Relaxed point defects in Ge2Li4CdTe2Se5 (Cc)

Each is one defect in a periodic cell, named by the atoms that it adds and removes. Nearby atoms may have rearranged, and its site needn't be the most stable one. Unless it was free, the lattice is the bulk crystal's, which may come from another functional.

One interstitial Te atom (Cd4Ge8Li16Se20Te9, charge -1, atomic moments summing to 0.6 μB), relaxed in r2SCAN+rVV10:
57
Lattice="-9.2981 3.5997 0.0083 0.753 0 -10.7926 -9.2981 -10.7991 0.0083" pbc="T T T"
Se -14.522 -8.18 -10.681
Se -5.327 -4.706 -10.466
Ge -13.907 -5.996 -10.19
Ge -4.648 -2.507 -10.078
Te -10.7 -9.414 -9.971
Te -10.586 -2.207 -9.895
Cd -0.918 -1.382 -9.682
Cd -10.094 -4.902 -9.286
Te -6.56 -1.03 -9.064
Te -6.682 -8.428 -9.033
Li -5.638 1.687 -8.46
Se -12.359 -5.875 -8.37
Li -5.94 -5.811 -8.348
Se -3.056 -2.236 -8.346
Se -8.04 2.043 -8.118
Li -11.546 -0.914 -7.563
Li -11.561 -8.172 -7.549
Se -8.124 -4.978 -7.494
Li -17.103 -6.464 -6.879
Li -7.541 -2.633 -6.88
Se -13.436 -2.389 -6.669
Se -4.146 1.281 -6.523
Li -13.256 -4.872 -6.219
Se -9.469 -1.229 -6.146
Se -9.507 -8.214 -6.001
Li -3.797 -1.179 -6.023
Te -0.851 -0.915 -5.874
Ge -8.275 0.866 -5.921
Ge -8.921 -5.996 -5.524
Se -15.167 -6.232 -5.262
Se -5.665 -2.659 -5.21
Ge -4.967 -4.843 -4.839
Ge -14.303 -8.334 -4.675
Te -10.982 -4.823 -4.578
Cd -10.299 -2.173 -3.872
Cd -10.57 -9.065 -3.694
Te -7.001 -6.081 -3.723
Te -2.401 -0.876 -3.571
Te -6.843 1.067 -3.471
Li -15.573 -5.155 -3.031
Li -6.228 -1.608 -3.002
Se -12.73 -1.517 -3.023
Se -12.798 -8.008 -2.863
Li -11.907 -5.819 -2.149
Se -8.52 -9.391 -2.024
Li -2.832 -2.996 -1.983
Se -8.456 -2.363 -1.975
Li -7.871 -4.71 -1.378
Li -7.994 2.605 -1.419
Se -13.941 -4.689 -1.181
Se -4.569 -1.418 -1.162
Li -4.255 1.177 -1.084
Se -9.875 0.926 -0.943
Li -13.528 -2.294 -0.761
Se -9.847 -6.102 -0.65
Ge -9.305 -8.338 -0.081
Ge -9.208 -1.16 -0.084

One interstitial Cd atom (Cd5Ge8Li16Se20Te8, charge +1, atomic moments summing to 0.6 μB), loosely relaxed in r2SCAN+rVV10:
57
Lattice="-9.2981 3.5997 0.0083 0.753 0 -10.7926 -9.2981 -10.7991 0.0083" pbc="T T T"
Se -14.618 -8.357 -10.556
Se -5.242 -4.655 -10.626
Ge -13.871 -6.178 -10.2
Ge -4.608 -2.399 -10.234
Te -10.741 -9.516 -9.901
Te -10.708 -2.285 -9.931
Cd -10.149 -4.991 -9.406
Cd -0.725 -1.357 -9.33
Te -16.062 -5.102 -9.1
Te -6.651 -1.171 -9.116
Cd -6.183 -6.041 -8.52
Se -12.388 -5.911 -8.367
Se -3.09 -2.258 -8.375
Li -5.975 1.519 -8.352
Li -11.593 -8.17 -7.583
Se -8.235 -4.768 -7.588
Li -11.493 -0.966 -7.64
Li -5.062 -3.566 -7.421
Se -8.193 2.233 -7.42
Li -7.69 -2.485 -6.732
Se -13.497 -2.296 -6.657
Se -4.198 1.274 -6.657
Li -16.962 -6.256 -6.629
Li -13.194 -4.826 -6.262
Se -9.503 -8.256 -6.169
Li -3.861 -1.125 -6.17
Se -9.556 -1.057 -6.058
Ge -8.853 -6.029 -5.475
Ge -8.959 1.146 -5.478
Se -5.703 -2.626 -5.175
Se -14.988 -6.184 -5.146
Ge -14.285 -8.376 -4.791
Ge -5.091 -4.884 -4.643
Te -11.084 -4.988 -4.536
Te -1.74 -1.36 -4.494
Cd -10.494 -9.426 -4.046
Cd -10.497 -2.358 -3.935
Te -7.023 1.123 -3.711
Te -6.952 -6.223 -3.45
Se -12.749 -8.566 -2.986
Li -6.431 -1.546 -3.008
Se -12.712 -1.329 -2.972
Li -15.679 -5.309 -2.931
Li -11.98 -6.28 -2.241
Li -2.638 -2.682 -2.2
Se -8.66 -9.606 -2.069
Se -8.608 -2.359 -2.021
Li -8.001 -4.699 -1.387
Li -7.966 2.472 -1.404
Se -4.583 -1.335 -1.326
Se -13.9 -4.978 -1.236
Li -13.535 -2.512 -0.936
Li -4.287 1.13 -0.908
Se -9.894 -6.242 -0.709
Se -9.889 0.981 -0.67
Ge -9.417 -8.477 -0.167
Ge -9.352 -1.238 -0.102

One interstitial Ge atom (Cd4Ge9Li16Se20Te8, charge +4), loosely relaxed in r2SCAN+rVV10:
57
Lattice="-9.2981 3.5997 0.0083 0.753 0 -10.7926 -9.2981 -10.7991 0.0083" pbc="T T T"
Se -14.424 -8.185 -10.677
Ge -13.702 -6.005 -10.26
Se -5.285 -4.711 -10.168
Ge -4.543 -2.533 -10.136
Cd -1.128 -0.996 -10.062
Te -10.624 -9.112 -9.991
Te -10.425 -2.065 -9.689
Te -15.864 -4.942 -9.156
Cd -9.871 -5.207 -9.138
Te -6.384 -1.041 -9.002
Li -5.892 1.771 -8.519
Se -12.285 -5.727 -8.354
Se -2.858 -2.188 -8.235
Li -5.969 -6.165 -8.084
Ge -10.398 -0.226 -7.858
Se -8.587 1.46 -7.71
Li -11.615 -8.022 -7.537
Li -5.145 -3.713 -7.463
Se -7.961 -4.787 -7.353
Li -16.923 -6.192 -6.875
Se -4.183 1.249 -6.799
Se -13.268 -2.179 -6.567
Li -7.706 -2.418 -6.536
Se -9.389 -8.127 -6.267
Li -13.229 -4.722 -6.237
Li -3.727 -1.068 -5.959
Se -9.829 -1.127 -5.707
Ge -8.764 -5.988 -5.477
Se -15.028 -6.25 -5.257
Ge -8.906 1.098 -5.308
Se -5.565 -2.591 -5.135
Ge -14.195 -8.394 -4.913
Ge -4.88 -4.808 -4.66
Te -10.998 -5.147 -4.546
Te -1.521 -1.126 -4.407
Cd -10.29 -9.154 -4.034
Te -6.858 1.065 -3.738
Te -6.892 -6.118 -3.649
Cd -10.718 -2.715 -3.371
Se -12.686 -8.615 -3.095
Li -15.386 -5.215 -2.98
Li -6.172 -1.579 -2.925
Se -12.745 -1.25 -2.746
Li -2.365 -2.677 -2.281
Se -8.451 -9.331 -2.136
Li -11.833 -6.396 -2.113
Se -8.486 -2.299 -1.949
Li -7.747 2.727 -1.531
Se -13.592 -4.794 -1.252
Li -7.708 -4.642 -1.288
Se -4.31 -1.42 -1.118
Li -4.191 1.172 -0.963
Se -9.711 -6.003 -0.669
Li -13.627 -2.382 -0.663
Se -9.605 1.133 -0.74
Ge -9.163 -8.258 -0.194
Ge -9.037 -1.041 -0.052

One interstitial Ge atom (Cd4Ge9Li16Se20Te8, charge +2), relaxed in r2SCAN+rVV10:
57
Lattice="-9.2981 3.5997 0.0083 0.753 0 -10.7926 -9.2981 -10.7991 0.0083" pbc="T T T"
Se -5.262 -4.562 -10.472
Se -14.493 -8.119 -10.417
Ge -4.557 -2.351 -10.189
Ge -13.881 -5.9 -10.112
Te -10.587 -9.386 -9.868
Cd -10.111 -4.998 -9.847
Te -10.559 -2.207 -9.843
Cd -0.729 -1.304 -9.397
Te -6.628 -8.238 -9.065
Te -6.539 -1.027 -9.07
Se -3.021 -2.121 -8.39
Se -12.204 -5.75 -8.329
Li -5.986 -5.527 -8.329
Li -5.886 1.644 -8.288
Li -11.632 -0.732 -7.563
Li -11.526 -8.1 -7.549
Se -8.392 -4.846 -7.468
Se -8.165 2.254 -7.46
Ge -10.812 -3.495 -7.027
Li -16.858 -6.188 -6.781
Li -7.462 -2.526 -6.829
Se -13.418 -2.359 -6.63
Se -4.093 1.283 -6.645
Li -13.333 -4.913 -6.152
Li -3.86 -1.173 -6.223
Se -9.473 -8.254 -6.055
Se -9.481 -1.114 -6.071
Ge -8.868 -6.078 -5.465
Ge -8.885 1.185 -5.508
Se -5.622 -2.626 -5.156
Se -15.039 -6.266 -5.055
Ge -14.245 -8.447 -4.773
Ge -4.902 -4.785 -4.728
Te -10.963 -4.869 -4.483
Te -1.694 -1.39 -4.523
Cd -10.402 -9.507 -3.889
Cd -10.345 -2.103 -3.77
Te -6.918 -6.126 -3.718
Te -6.965 1.012 -3.738
Se -12.704 -8.601 -2.968
Li -6.293 -1.633 -2.957
Li -15.554 -5.224 -2.861
Se -12.692 -1.352 -2.906
Li -12.07 -6.355 -2.16
Li -2.653 -2.63 -2.19
Se -8.487 -9.614 -2.017
Se -8.501 -2.338 -1.934
Li -7.807 -4.688 -1.387
Se -4.528 -1.227 -1.266
Li -7.788 2.459 -1.348
Se -13.759 -4.789 -1.165
Se -9.771 -6.268 -0.985
Li -4.218 1.237 -0.791
Li -13.546 -2.328 -0.739
Se -9.826 1.049 -0.731
Ge -9.239 -8.432 -0.143
Ge -9.183 -1.103 -0.051

One interstitial Ge atom (Cd4Ge9Li16Se20Te8, charge +3, atomic moments summing to 0.7 μB), relaxed in r2SCAN+rVV10:
57
Lattice="-9.2981 3.5997 0.0083 0.753 0 -10.7926 -9.2981 -10.7991 0.0083" pbc="T T T"
Se -14.403 -8.261 -10.645
Se -5.229 -4.597 -10.278
Ge -13.728 -6.071 -10.23
Ge -4.552 -2.364 -10.19
Te -10.592 -9.388 -9.928
Te -10.494 -2.368 -9.947
Cd -9.901 -5.183 -9.256
Cd -0.58 -1.178 -9.33
Te -15.866 -5.021 -9.096
Te -6.49 -1.007 -8.998
Li -6.038 -6.121 -8.405
Se -12.252 -5.847 -8.361
Li -5.803 1.766 -8.403
Se -2.924 -2.229 -8.305
Ge -11.415 -1.008 -7.68
Li -11.495 -8.113 -7.581
Li -5.366 -3.671 -7.611
Se -7.966 -4.829 -7.428
Se -8.071 2.307 -7.405
Li -16.785 -6.167 -6.658
Li -7.725 -2.443 -6.705
Se -4.085 1.298 -6.693
Se -13.426 -2.214 -6.613
Li -13.055 -4.818 -6.257
Se -9.352 -8.142 -6.188
Li -3.731 -1.08 -6.087
Se -9.556 -0.947 -5.921
Ge -8.762 -5.974 -5.502
Ge -8.842 1.341 -5.43
Se -5.62 -2.544 -5.215
Se -14.846 -6.138 -5.132
Ge -14.144 -8.339 -4.825
Ge -4.926 -4.701 -4.623
Te -10.897 -4.95 -4.539
Te -1.604 -1.197 -4.424
Cd -10.313 -9.26 -3.999
Te -6.867 -6.135 -3.684
Cd -10.455 -2.344 -3.723
Te -6.89 1.154 -3.718
Se -12.622 -8.508 -3.014
Li -6.335 -1.513 -2.988
Li -15.432 -5.287 -2.879
Se -12.661 -1.225 -2.863
Li -11.83 -6.254 -2.177
Li -2.506 -2.565 -2.171
Se -8.455 -9.479 -2.092
Se -8.492 -2.33 -1.933
Li -7.823 2.576 -1.416
Li -7.772 -4.688 -1.29
Se -4.507 -1.311 -1.266
Se -13.667 -4.807 -1.208
Li -4.101 1.166 -0.934
Li -13.597 -2.349 -0.779
Se -9.705 -6.183 -0.684
Se -9.766 1.079 -0.637
Ge -9.189 -8.426 -0.139
Ge -9.135 -1.09 -0.044

One interstitial Ge atom (Cd4Ge9Li16Se20Te8, charge +1, atomic moments summing to 0.6 μB), loosely relaxed in r2SCAN+rVV10:
57
Lattice="-9.2981 3.5997 0.0083 0.753 0 -10.7926 -9.2981 -10.7991 0.0083" pbc="T T T"
Se -14.539 -8.22 -10.529
Se -5.257 -4.569 -10.467
Ge -13.911 -6.012 -10.177
Ge -4.556 -2.355 -10.167
Te -10.628 -9.391 -9.911
Te -10.559 -2.274 -9.82
Cd -10.111 -5.09 -9.696
Cd -0.711 -1.278 -9.324
Te -6.626 -8.303 -9.098
Te -6.557 -1.035 -9.06
Se -12.305 -5.813 -8.396
Se -3.03 -2.111 -8.359
Li -5.944 -5.605 -8.337
Li -5.902 1.658 -8.327
Li -11.575 -8.118 -7.574
Li -11.649 -0.736 -7.571
Se -8.325 -4.878 -7.464
Se -8.126 2.36 -7.455
Ge -10.695 -3.427 -6.971
Li -16.814 -6.134 -6.764
Li -7.484 -2.536 -6.822
Se -13.394 -2.373 -6.611
Se -4.142 1.29 -6.622
Li -13.213 -4.913 -6.177
Li -3.851 -1.159 -6.167
Se -9.478 -8.258 -6.102
Se -9.538 -1.183 -6.12
Ge -8.873 -6.094 -5.466
Ge -8.834 1.18 -5.505
Se -14.972 -6.204 -5.087
Se -5.642 -2.63 -5.147
Ge -14.227 -8.394 -4.735
Ge -4.902 -4.79 -4.729
Te -1.686 -1.369 -4.505
Te -10.937 -4.893 -4.44
Cd -10.403 -9.503 -3.933
Cd -10.353 -2.103 -3.784
Te -6.922 -6.132 -3.719
Te -6.913 1.122 -3.639
Se -12.635 -8.504 -2.974
Li -6.291 -1.541 -2.97
Li -15.586 -5.229 -2.903
Se -12.696 -1.348 -2.895
Li -2.646 -2.62 -2.214
Li -12.031 -6.274 -2.14
Se -8.51 -9.594 -2.033
Se -8.493 -2.299 -1.941
Li -7.812 -4.658 -1.391
Li -7.891 2.472 -1.364
Se -4.524 -1.258 -1.257
Se -13.825 -4.819 -1.203
Se -9.767 -6.239 -0.917
Li -4.219 1.218 -0.892
Li -13.547 -2.372 -0.735
Se -9.884 1.04 -0.683
Ge -9.257 -8.432 -0.145
Ge -9.216 -1.114 -0.035

Se in place of one Li atom (Cd4Ge8Li15Se21Te8, charge +1), loosely relaxed in r2SCAN+rVV10:
56
Lattice="-9.2981 3.5997 0.0083 0.753 0 -10.7926 -9.2981 -10.7991 0.0083" pbc="T T T"
Se -14.559 -8.269 -10.582
Se -5.302 -4.657 -10.459
Ge -13.848 -6.071 -10.253
Ge -4.591 -2.455 -10.135
Te -10.641 -9.428 -9.872
Te -10.612 -2.287 -9.896
Cd -10.129 -5.025 -9.375
Cd -0.781 -1.328 -9.323
Te -6.588 -8.38 -9.148
Te -6.597 -1.119 -9.06
Se -12.439 -5.762 -8.396
Li -5.927 1.582 -8.382
Li -5.995 -5.761 -8.33
Se -3.036 -2.288 -8.336
Li -11.407 -0.909 -7.662
Li -11.639 -8.035 -7.634
Se -8.219 -4.881 -7.456
Se -8.149 2.327 -7.434
Li -16.842 -6.09 -6.833
Li -7.53 -2.557 -6.807
Se -4.127 1.235 -6.684
Se -13.382 -2.149 -6.559
Li -3.834 -1.21 -6.225
Se -9.541 -8.208 -6.121
Se -9.438 -1.051 -6.09
Ge -8.899 -6.027 -5.539
Ge -8.873 1.18 -5.523
Se -13.13 -4.422 -5.369
Se -5.699 -2.48 -5.106
Se -15.007 -6.326 -5.043
Ge -14.213 -8.532 -4.771
Ge -4.993 -4.637 -4.672
Te -1.674 -1.384 -4.512
Te -10.856 -4.825 -4.158
Cd -10.391 -9.495 -3.967
Cd -10.421 -1.909 -3.823
Te -6.997 -6.071 -3.716
Te -6.995 1.11 -3.697
Se -12.678 -8.645 -2.978
Li -15.652 -5.174 -2.913
Li -6.341 -1.539 -2.888
Se -12.761 -1.259 -2.865
Li -2.629 -2.592 -2.135
Se -8.562 -9.528 -2.035
Li -12.029 -6.422 -2.031
Se -8.551 -2.296 -1.985
Li -7.924 2.535 -1.378
Se -13.831 -4.881 -1.31
Li -7.914 -4.664 -1.327
Se -4.558 -1.306 -1.202
Li -13.564 -2.434 -0.766
Li -4.222 1.143 -0.82
Se -9.855 -6.192 -0.718
Se -9.845 1.041 -0.658
Ge -9.286 -8.401 -0.099
Ge -9.275 -1.165 -0.047

Se in place of one Li atom (Cd4Ge8Li15Se21Te8, charge +3), relaxed in r2SCAN+rVV10:
56
Lattice="-9.2981 3.5997 0.0083 0.753 0 -10.7926 -9.2981 -10.7991 0.0083" pbc="T T T"
Se -5.594 -4.51 -10.776
Ge -8.619 -1.058 -10.708
Se -14.498 -8.167 -10.503
Ge -4.715 -2.301 -10.303
Te -10.57 -9.338 -9.973
Ge -13.758 -6.012 -10.03
Te -10.684 -2.301 -9.911
Cd -0.917 -1.342 -9.328
Cd -10.035 -4.903 -9.138
Te -15.797 -4.697 -9.011
Te -6.635 -1.044 -9.035
Se -3.19 -2.376 -8.472
Li -5.869 -5.578 -8.404
Li -6.016 1.686 -8.356
Se -12.261 -5.873 -8.178
Li -11.579 -8.205 -7.582
Li -11.583 -0.984 -7.605
Se -8.264 2.415 -7.485
Se -8.076 -4.906 -7.369
Li -16.808 -6.114 -6.704
Li -7.523 -2.547 -6.741
Se -4.217 1.248 -6.703
Se -13.447 -2.362 -6.561
Li -3.932 -1.234 -6.295
Se -9.437 -0.975 -6.233
Se -9.507 -8.262 -6.076
Li -13.202 -4.805 -6.085
Ge -8.929 1.247 -5.56
Ge -8.706 -6.161 -5.501
Se -5.699 -2.615 -5.071
Se -14.95 -6.196 -5.006
Ge -14.255 -8.44 -4.81
Ge -4.878 -4.741 -4.729
Te -1.754 -1.378 -4.557
Cd -10.424 -1.937 -4.064
Te -10.384 -4.852 -3.987
Cd -10.438 -9.531 -3.924
Te -6.743 -6.434 -3.751
Te -7.044 1.15 -3.733
Se -12.71 -8.583 -3.012
Li -6.271 -1.455 -2.992
Se -12.67 -1.356 -2.907
Li -15.322 -5.861 -2.584
Li -12.034 -6.362 -2.166
Li -2.669 -2.627 -2.208
Se -8.46 -9.519 -2.077
Se -8.572 -2.04 -2.005
Se -8.344 -4.662 -1.933
Se -4.536 -1.187 -1.293
Li -7.899 2.519 -1.321
Se -13.679 -4.843 -1.068
Li -4.233 1.255 -0.872
Li -13.669 -2.343 -0.812
Se -9.909 1.089 -0.683
Se -9.945 -6.328 -0.54
Ge -9.072 -8.552 -0.057

Se in place of one Li atom (Cd4Ge8Li15Se21Te8, charge -1), loosely relaxed in r2SCAN+rVV10:
56
Lattice="-9.2981 3.5997 0.0083 0.753 0 -10.7926 -9.2981 -10.7991 0.0083" pbc="T T T"
Se -14.503 -8.224 -10.566
Se -5.234 -4.657 -10.506
Ge -13.766 -6.014 -10.241
Ge -4.551 -2.445 -10.174
Te -10.625 -2.235 -9.88
Te -10.571 -9.448 -9.823
Cd -10.082 -4.976 -9.316
Cd -0.66 -1.339 -9.276
Te -6.539 -8.33 -9.163
Te -6.593 -1.143 -9.122
Se -2.975 -2.274 -8.391
Li -5.889 1.552 -8.39
Se -12.391 -5.729 -8.341
Li -5.936 -5.677 -8.316
Li -11.567 -0.973 -7.575
Li -11.483 -7.971 -7.51
Se -8.132 -4.857 -7.46
Se -8.075 2.288 -7.373
Li -7.481 -2.529 -6.767
Li -16.563 -6.026 -6.729
Se -4.085 1.316 -6.652
Se -13.496 -2.29 -6.547
Li -3.67 -1.131 -6.279
Se -9.303 -8.207 -6.122
Se -9.481 -1.114 -6.104
Ge -8.914 -5.94 -5.494
Ge -8.817 1.066 -5.486
Se -14.521 -4.798 -5.441
Se -5.525 -2.391 -5.183
Te -11.23 -5.07 -4.855
Ge -4.939 -4.615 -4.781
Ge -14.191 -8.701 -4.619
Se -15.556 -6.773 -4.515
Te -1.554 -1.347 -4.497
Cd -10.208 -9.447 -3.989
Cd -10.612 -2.461 -4.04
Te -7.099 -5.604 -3.612
Te -6.951 0.774 -3.634
Li -15.551 -4.624 -3.036
Se -12.679 -1.225 -2.968
Se -12.54 -8.706 -2.929
Li -6.374 -1.894 -2.906
Li -11.948 -6.273 -2.387
Li -2.569 -2.583 -2.179
Se -8.412 -9.403 -2.026
Se -8.704 -2.351 -2.043
Li -7.781 2.575 -1.505
Se -13.752 -4.87 -1.331
Se -4.567 -1.305 -1.268
Li -8.02 -4.58 -1.15
Li -13.489 -2.405 -0.886
Li -4.15 1.152 -0.779
Se -9.926 -6.165 -0.735
Se -9.784 1.102 -0.675
Ge -9.259 -8.35 -0.108
Ge -9.31 -1.144 -0.118

Se in place of one Li atom (Cd4Ge8Li15Se21Te8, charge -3), relaxed in r2SCAN+rVV10:
56
Lattice="-9.2981 3.5997 0.0083 0.753 0 -10.7926 -9.2981 -10.7991 0.0083" pbc="T T T"
Se -14.632 -8.273 -10.525
Ge -13.936 -6.063 -10.203
Se -4.428 -4.441 -10.205
Te -10.445 -2.212 -10.035
Te -10.636 -9.499 -9.849
Ge -4.338 -2.065 -9.801
Cd -10.014 -4.866 -9.478
Cd -9.694 2.261 -9.253
Te -6.678 -8.344 -9.166
Li -6.054 -5.587 -8.59
Se -12.341 -5.828 -8.454
Te -6.362 -1.234 -8.49
Li -5.808 1.442 -8.271
Se -2.677 -1.97 -8.118
Li -11.679 -0.887 -7.826
Li -11.52 -8.052 -7.61
Se -8.205 -4.914 -7.458
Se -7.952 2.375 -7.269
Li -16.767 -6.055 -6.715
Se -13.593 -2.253 -6.69
Li -7.513 -2.649 -6.471
Se -9.478 -0.956 -6.479
Se -4.015 1.426 -6.536
Li -13.236 -4.733 -6.385
Li -4.307 -1.114 -6.355
Se -9.478 -8.292 -6.102
Ge -8.907 -6.064 -5.533
Ge -8.865 1.108 -5.476
Se -14.919 -6.04 -5.069
Se -5.664 -2.599 -4.757
Ge -14.365 -8.323 -4.721
Te -11.093 -5.015 -4.664
Ge -5.04 -4.828 -4.738
Te -1.737 -1.462 -4.561
Cd -10.56 -2.269 -4.399
Cd -10.564 -9.547 -4.002
Te -6.909 0.829 -3.714
Te -7.153 -5.961 -3.6
Li -15.814 -5.02 -2.985
Se -12.697 -1.43 -3.034
Se -12.736 -8.506 -2.938
Se -8.686 -1.612 -2.77
Li -12.074 -6.214 -2.325
Li -6.671 -2.977 -2.244
Se -8.642 -9.569 -2.073
Li -2.798 -2.631 -2.091
Li -7.981 2.436 -1.466
Se -13.977 -4.92 -1.31
Se -4.85 -1.235 -1.182
Se -10.01 -6.211 -0.862
Li -13.284 -2.559 -0.899
Li -4.237 1.181 -0.851
Se -9.952 1.144 -0.704
Ge -8.902 -1.131 -0.315
Ge -9.399 -8.37 -0.184
Se -7.412 -4.714 -0.198

Se in place of one Li atom (Cd4Ge8Li15Se21Te8, charge +2, atomic moments summing to 0.6 μB), relaxed in r2SCAN+rVV10:
56
Lattice="-9.2981 3.5997 0.0083 0.753 0 -10.7926 -9.2981 -10.7991 0.0083" pbc="T T T"
Se -14.586 -8.257 -10.515
Se -5.322 -4.622 -10.47
Ge -13.936 -6.053 -10.188
Ge -4.597 -2.426 -10.145
Te -10.642 -9.408 -9.907
Te -10.646 -2.227 -9.894
Cd -10.113 -4.914 -9.413
Cd -0.78 -1.314 -9.336
Te -6.622 -8.337 -9.079
Te -6.612 -1.113 -9.07
Se -12.325 -5.989 -8.392
Li -6.025 -5.694 -8.357
Se -3.04 -2.247 -8.35
Li -5.982 1.562 -8.336
Li -11.367 -0.837 -7.651
Li -11.575 -8.254 -7.549
Se -8.247 -4.882 -7.454
Se -8.175 2.372 -7.421
Li -16.817 -6.095 -6.774
Li -7.509 -2.56 -6.809
Se -4.167 1.173 -6.669
Se -13.4 -2.068 -6.647
Li -3.81 -1.254 -6.196
Se -9.512 -8.268 -6.062
Se -9.398 -1.028 -6.103
Se -13.08 -4.506 -5.773
Ge -8.898 -6.069 -5.56
Ge -8.875 1.205 -5.514
Se -14.904 -6.3 -5.051
Se -5.692 -2.492 -5.101
Ge -14.176 -8.558 -4.754
Ge -5.006 -4.654 -4.687
Te -1.685 -1.422 -4.464
Te -10.917 -4.842 -4.276
Cd -10.388 -9.544 -3.891
Cd -10.398 -1.908 -3.863
Te -7.007 -6.081 -3.727
Te -6.999 1.187 -3.672
Se -12.667 -8.63 -2.947
Li -15.589 -5.163 -2.878
Li -6.352 -1.514 -2.89
Se -12.773 -1.375 -2.904
Li -2.668 -2.688 -2.112
Se -8.514 -9.495 -2.005
Li -12.043 -6.391 -2.036
Se -8.567 -2.292 -1.997
Li -7.908 -4.641 -1.351
Li -7.951 2.561 -1.326
Se -13.815 -4.864 -1.188
Se -4.549 -1.304 -1.218
Li -4.263 1.15 -0.824
Se -9.855 -6.146 -0.733
Li -13.602 -2.394 -0.743
Se -9.862 1.046 -0.671
Ge -9.291 -8.354 -0.104
Ge -9.281 -1.153 -0.056

Se in place of one Li atom (Cd4Ge8Li15Se21Te8, charge -2, atomic moments summing to 0.6 μB), relaxed in r2SCAN+rVV10:
56
Lattice="-9.2981 3.5997 0.0083 0.753 0 -10.7926 -9.2981 -10.7991 0.0083" pbc="T T T"
Se -14.609 -8.278 -10.552
Ge -13.931 -6.068 -10.206
Se -4.474 -4.466 -10.225
Te -10.671 -9.457 -9.874
Te -10.593 -2.292 -9.931
Ge -4.314 -2.097 -9.94
Cd -10.015 -4.969 -9.464
Te -6.689 -8.392 -9.155
Cd -0.51 -1.25 -9.191
Te -6.465 -1.183 -8.866
Li -6.061 -5.658 -8.593
Se -12.356 -5.844 -8.437
Li -5.84 1.462 -8.338
Se -2.795 -1.98 -8.121
Li -11.653 -0.867 -7.7
Li -11.555 -8.076 -7.603
Se -8.191 -4.923 -7.484
Se -7.97 2.354 -7.303
Li -16.806 -6.07 -6.711
Li -7.502 -2.599 -6.694
Se -13.57 -2.263 -6.716
Se -4.079 1.369 -6.587
Li -13.185 -4.72 -6.347
Se -9.475 -0.99 -6.315
Se -9.493 -8.245 -6.113
Li -4.111 -1.125 -6.136
Ge -8.895 -6.024 -5.53
Ge -8.837 1.13 -5.469
Se -14.92 -6.049 -5.103
Se -5.747 -2.589 -4.873
Ge -14.333 -8.304 -4.771
Ge -5.041 -4.807 -4.804
Te -11.048 -4.951 -4.619
Te -1.686 -1.415 -4.529
Cd -10.464 -2.239 -4.15
Cd -10.512 -9.484 -3.994
Te -6.881 0.945 -3.714
Te -7.104 -5.982 -3.622
Se -12.731 -8.492 -2.989
Li -15.797 -5.058 -2.984
Se -12.719 -1.343 -3.047
Se -8.568 -1.644 -2.485
Li -12.077 -6.208 -2.332
Li -6.544 -3.084 -2.234
Se -8.635 -9.587 -2.057
Li -2.7 -2.612 -2.145
Li -7.968 2.43 -1.444
Se -13.968 -4.92 -1.308
Se -4.713 -1.262 -1.284
Li -13.34 -2.536 -0.957
Se -10.011 -6.23 -0.878
Li -4.238 1.184 -0.907
Se -9.959 1.153 -0.602
Ge -9.388 -8.378 -0.176
Se -7.455 -4.77 -0.19
Ge -9.196 -1.139 -0.208

Se in place of one Cd atom (Cd3Ge8Li16Se21Te8, charge +1, atomic moments summing to 0.6 μB), relaxed in r2SCAN+rVV10:
56
Lattice="-9.2981 3.5997 0.0083 0.753 0 -10.7926 -9.2981 -10.7991 0.0083" pbc="T T T"
Se -14.562 -8.219 -10.485
Se -5.26 -4.651 -10.476
Ge -13.963 -5.991 -10.232
Ge -4.562 -2.448 -10.148
Te -10.638 -9.421 -9.864
Te -10.69 -2.225 -9.864
Se -10.353 -4.885 -9.616
Cd -0.763 -1.314 -9.276
Te -6.626 -8.299 -9.083
Te -6.587 -1.154 -9.029
Se -12.323 -5.741 -8.404
Li -6.007 -5.593 -8.3
Se -3.017 -2.309 -8.339
Li -5.927 1.553 -8.316
Li -11.453 -8.082 -7.541
Se -8.217 -4.875 -7.361
Li -11.616 -0.932 -7.379
Se -8.142 2.309 -7.416
Li -16.809 -6.152 -6.746
Li -7.521 -2.567 -6.702
Se -4.081 1.313 -6.673
Se -13.526 -2.317 -6.596
Li -3.853 -1.181 -6.224
Li -13.072 -4.711 -6.107
Se -9.444 -1.045 -6.087
Se -9.41 -8.231 -6.042
Ge -8.878 1.173 -5.489
Ge -8.861 -6.016 -5.427
Se -14.874 -6.172 -5.174
Se -5.64 -2.566 -5.077
Ge -14.211 -8.379 -4.798
Ge -4.956 -4.766 -4.721
Te -1.682 -1.369 -4.505
Te -10.955 -4.94 -4.423
Cd -10.422 -9.47 -3.945
Cd -10.409 -2.231 -3.932
Te -6.945 1.122 -3.716
Te -6.95 -6.083 -3.618
Se -12.702 -8.578 -2.971
Li -15.654 -5.209 -2.995
Li -6.318 -1.557 -2.903
Se -12.675 -1.333 -2.939
Li -12.003 -6.298 -2.237
Li -2.662 -2.645 -2.203
Se -8.559 -9.586 -2.002
Se -8.551 -2.326 -1.98
Li -7.908 2.456 -1.354
Se -13.862 -4.876 -1.277
Li -7.861 -4.654 -1.341
Se -4.533 -1.278 -1.199
Se -9.823 -6.234 -0.862
Li -13.615 -2.405 -0.893
Li -4.234 1.201 -0.832
Se -9.902 0.988 -0.63
Ge -9.282 -8.415 -0.1
Ge -9.216 -1.187 -0.053
